Relaxed point defects in Hf4ZrN6 (Cmcm)

Each is one defect in a periodic cell, named by the atoms that it adds and removes. Nearby atoms may have rearranged, and its site needn't be the most stable one. Unless it was free, the lattice is the bulk crystal's, which may come from another functional.

One Hf vacancy (Hf39N60Zr10), relaxed in r2SCAN:
109
Lattice="-7.7972 -5.2579 0 0 -10.5157 0 0 -21.0314 15.9915" pbc="T T T"
N 0 -0.028 0
Hf -4.822 -11.924 0.748
Hf -2.975 -6.666 0.748
Hf -1.589 -11.918 0.754
Hf -6.209 -6.66 0.754
N -6.155 -13.502 1.278
N -3.151 -13.359 1.32
N -1.642 -8.244 1.278
N -4.646 -8.101 1.32
N 0 -2.865 1.304
Hf -6.299 -9.483 2.214
Hf 0 -9.313 2.174
Hf -1.498 -4.225 2.214
Hf -4.64 -14.686 2.262
Hf -3.157 -9.428 2.262
N -6.239 -16.177 2.61
N -4.716 -10.954 2.625
N -1.558 -10.919 2.61
N -3.081 -5.696 2.625
N 0 -5.59 2.804
N -6.236 -18.859 3.987
Zr -4.674 -17.317 4.004
N -4.674 -13.619 4.009
N -1.561 -13.602 3.987
Zr -3.123 -12.059 4.004
Zr -6.271 -12.005 3.997
Zr 0 -12.019 3.978
N -3.123 -8.361 4.009
N 0 -8.342 3.987
Zr -1.526 -6.747 3.997
N -6.241 -16.196 5.333
N -3.113 -16.181 5.348
N -4.684 -10.923 5.348
N -1.556 -10.938 5.333
N 0 -16.172 5.398
Hf -3.113 -19.953 5.801
Hf -6.235 -19.929 5.788
Hf -4.684 -14.695 5.801
Hf -1.562 -14.671 5.788
Hf 0 -9.429 5.795
N -4.679 -18.608 6.63
N -1.556 -18.614 6.64
N -6.241 -13.357 6.64
N -3.119 -13.35 6.63
N 0 -13.36 6.65
Hf -4.678 -22.436 7.251
Hf -6.236 -17.173 7.263
Hf -3.119 -17.179 7.251
Hf 0 -17.181 7.267
Hf -1.561 -11.915 7.263
N -6.236 -21.023 8.004
N -3.118 -21.026 7.996
N 0 -21.025 7.999
N -4.679 -15.768 7.996
N -1.561 -15.766 8.004
Hf -6.238 -24.874 8.744
Hf -4.676 -19.614 8.733
Hf -1.559 -19.616 8.744
Hf -3.121 -14.356 8.733
Hf 0 -14.348 8.746
N 0 -18.172 9.348
N -4.677 -23.436 9.352
N -1.554 -23.436 9.361
N -6.243 -18.178 9.361
N -3.12 -18.178 9.352
Hf -6.236 -22.11 10.193
Hf -3.118 -22.107 10.187
Hf 0 -22.085 10.2
Hf -1.561 -16.852 10.193
Hf -4.68 -16.849 10.187
N -3.118 -25.862 10.644
N -4.679 -20.604 10.644
N -6.24 -25.859 10.661
N -1.558 -20.601 10.661
N 0 -15.35 10.655
Zr -6.225 -30.031 12
N -4.679 -28.457 11.987
Zr -4.683 -24.775 11.983
Zr -1.572 -24.773 12
N -6.207 -23.177 11.979
N -3.118 -23.199 11.987
N 0 -23.21 11.989
Zr -3.115 -19.517 11.983
N -1.59 -17.919 11.979
Zr 0 -19.466 12.091
N -4.669 -31.122 13.346
N -3.128 -25.864 13.346
N -6.22 -25.917 13.365
N 0 -25.878 13.379
N -1.577 -20.66 13.365
Hf 0 -22.159 13.744
Hf -6.264 -32.676 13.776
Hf -4.669 -27.38 13.752
Hf -1.533 -27.418 13.776
Hf -3.129 -22.122 13.752
N 0 -28.839 14.385
N -6.231 -28.706 14.676
N -3.095 -28.682 14.671
N -4.703 -23.424 14.671
N -1.566 -23.448 14.676
Hf -4.641 -30.14 15.232
Hf -3.157 -24.883 15.232
Hf -1.511 -30.12 15.256
Hf 0 -24.976 15.287
Hf -6.286 -24.862 15.256
N -3.155 -31.597 15.968
N -6.173 -31.477 15.961
N -4.642 -26.339 15.968
N -1.624 -26.219 15.961

One N vacancy (Hf40N59Zr10), relaxed in r2SCAN:
109
Lattice="-7.7972 -5.2579 0 0 -10.5157 0 0 -21.0314 15.9915" pbc="T T T"
N -6.233 -10.524 0.006
N -1.564 -5.267 0.006
Hf -1.553 -11.923 0.736
Hf -6.244 -6.665 0.736
Hf -4.697 -11.94 0.761
Hf -3.1 -6.682 0.761
Hf 0 -6.688 0.781
N -3.13 -13.394 1.33
N -4.667 -8.136 1.33
N 0 -2.886 1.315
N -6.236 -13.342 1.437
N -1.561 -8.084 1.437
Hf 0 -9.511 2.047
Hf -4.694 -14.694 2.232
Hf -6.236 -9.431 2.245
Hf -3.103 -9.436 2.232
Hf -1.561 -4.173 2.245
N -6.21 -16.226 2.649
N -1.587 -10.968 2.649
N -4.676 -10.923 2.648
N -3.121 -5.665 2.648
N 0 -5.669 2.664
N -6.253 -18.851 3.998
Zr -4.687 -17.293 3.998
N -4.647 -13.612 3.998
N -1.544 -13.593 3.998
Zr -6.213 -12.056 3.998
Zr -3.11 -12.035 3.998
Zr 0 -11.961 3.998
N -3.151 -8.354 3.998
Zr -1.584 -6.798 3.998
N -6.21 -16.226 5.347
N -3.121 -16.181 5.347
N 0 -16.185 5.332
N -1.587 -10.968 5.347
N -4.676 -10.923 5.347
Hf -3.103 -19.952 5.764
Hf -6.236 -19.947 5.75
Hf -4.694 -14.694 5.764
Hf -1.561 -14.689 5.75
Hf 0 -9.511 5.949
N -1.561 -18.6 6.559
N -6.236 -13.342 6.559
N -4.667 -18.652 6.665
N -3.13 -13.394 6.665
N 0 -13.402 6.68
Hf -4.697 -22.456 7.235
Hf -3.1 -17.198 7.235
Hf 0 -17.203 7.214
Hf -6.244 -17.18 7.26
Hf -1.553 -11.923 7.26
N -6.233 -21.04 7.989
N -3.115 -21.049 7.999
N -4.682 -15.791 7.999
N -1.564 -15.782 7.989
N 0 -10.561 8.011
Hf -6.258 -24.889 8.7
Hf -4.674 -19.636 8.738
Hf -1.539 -19.632 8.7
Hf -3.124 -14.378 8.738
Hf 0 -14.383 8.744
N -4.67 -23.441 9.337
N -3.127 -18.183 9.337
N 0 -18.182 9.34
N -1.57 -23.476 9.364
N -6.228 -18.218 9.364
Hf -6.234 -22.149 10.216
Hf -3.111 -22.131 10.208
Hf 0 -22.1 10.163
Hf -4.686 -16.873 10.208
Hf -1.563 -16.891 10.216
N -6.229 -25.864 10.645
N -3.123 -25.889 10.636
N -4.674 -20.631 10.636
N -1.568 -20.607 10.645
N 0 -15.378 10.635
Zr -6.244 -30.01 11.994
N -4.677 -28.458 11.994
Zr -4.684 -24.788 11.994
Zr -1.553 -24.752 11.994
N -6.237 -23.207 11.994
N -3.12 -23.2 11.994
N 0 -23.191 11.994
Zr -3.113 -19.53 11.994
Zr 0 -19.544 11.994
N -1.56 -17.949 11.994
N -6.229 -25.864 13.342
N -1.568 -20.607 13.342
N -4.674 -31.147 13.351
N -3.123 -25.889 13.351
N 0 -25.893 13.352
Hf -6.234 -32.664 13.771
Hf -4.686 -27.389 13.779
Hf -1.563 -27.406 13.771
Hf -3.111 -22.131 13.779
Hf 0 -22.1 13.824
N -6.228 -28.734 14.623
N 0 -28.697 14.647
N -1.57 -23.476 14.623
N -3.127 -28.698 14.65
N -4.67 -23.441 14.65
Hf -4.674 -30.152 15.249
Hf -3.124 -24.894 15.249
Hf 0 -24.899 15.243
Hf -1.539 -30.147 15.288
Hf -6.258 -24.889 15.288
N -3.115 -31.564 15.988
N -4.682 -26.307 15.988
N 0 -21.076 15.976
